Relaxed structures: Al0.9375Ga0.0625N/Al0.625Ga0.375N on AlN(0001)

Each layer is strained to the substrate's lattice, and an alloy is one quasirandom cell.

A superlattice of the two layers (Al37Ga11N48), relaxed in r2SCAN:
96
Lattice="6.204 0 0 -3.102 5.3728 0 0 0 30.2148" pbc="T T T"
N 0 1.787 0.609
N 3.102 1.787 0.613
N -1.551 4.478 0.681
N 1.551 4.478 0.681
Al 1.55 0.903 1.232
Al 4.654 0.903 1.232
Al 0 3.571 1.238
Al 3.102 3.573 1.242
N 1.549 0.9 3.124
N 4.655 0.9 3.124
N 0 3.574 3.127
N 3.102 3.577 3.135
Al 0 1.79 3.733
Al 3.102 1.786 3.724
Al -1.548 4.478 3.715
Al 1.548 4.478 3.715
N 3.102 1.749 5.61
N 0 1.789 5.63
N -1.516 4.497 5.604
N 1.516 4.497 5.604
Al 1.55 0.894 6.227
Al 4.654 0.894 6.227
Al 0 3.581 6.224
Ga 3.102 3.582 6.232
N 1.552 0.893 8.121
N 4.652 0.893 8.121
N 0 3.582 8.12
N 3.102 3.581 8.181
Al 0 1.79 8.717
Al 3.102 1.783 8.73
Al -1.545 4.48 8.733
Al 1.545 4.48 8.733
N 0 1.791 10.61
N 3.102 1.787 10.618
N -1.548 4.477 10.623
N 1.548 4.477 10.623
Al 1.55 0.897 11.211
Al 4.654 0.897 11.211
Al 0 3.578 11.217
Al 3.102 3.579 11.211
N 1.55 0.898 13.098
N 4.654 0.898 13.098
N 0 3.577 13.109
N 3.102 3.578 13.106
Al 0 1.785 13.703
Al 3.102 1.786 13.7
Al -1.551 4.481 13.691
Al 1.551 4.481 13.691
N 0 1.749 15.597
N 3.102 1.749 15.595
N -1.551 4.521 15.578
N 1.551 4.521 15.578
Al 1.551 0.9 16.224
Al 4.653 0.9 16.224
Ga 0 3.582 16.219
Ga 3.102 3.581 16.219
N 1.551 0.933 18.131
N 4.653 0.933 18.131
N 0 3.547 18.162
N 3.102 3.547 18.162
Al 0 1.786 18.761
Al 3.102 1.786 18.761
Ga -1.551 4.483 18.792
Ga 1.551 4.483 18.792
N 0 1.83 20.655
N 3.102 1.83 20.655
N -1.551 4.44 20.75
N 1.551 4.44 20.75
Ga 1.551 0.906 21.33
Ga 4.653 0.906 21.33
Al 0 3.574 21.336
Al 3.102 3.574 21.336
N 0 3.575 23.24
N 3.102 3.575 23.239
N 1.551 0.902 23.283
N 4.653 0.902 23.283
Al -1.551 4.475 23.838
Al 1.551 4.475 23.838
Al 0 1.792 23.863
Al 3.102 1.792 23.862
N -1.551 4.519 25.729
N 1.551 4.519 25.729
N 0 1.753 25.753
N 3.102 1.753 25.753
Al 1.551 0.901 26.374
Al 4.653 0.901 26.374
Ga 0 3.582 26.377
Ga 3.102 3.581 26.377
N 1.551 0.937 28.281
N 4.653 0.937 28.281
N 0 3.546 28.322
N 3.102 3.545 28.322
Al 0 1.782 28.921
Al 3.102 1.783 28.923
Ga -1.551 4.488 28.942
Ga 1.551 4.488 28.942
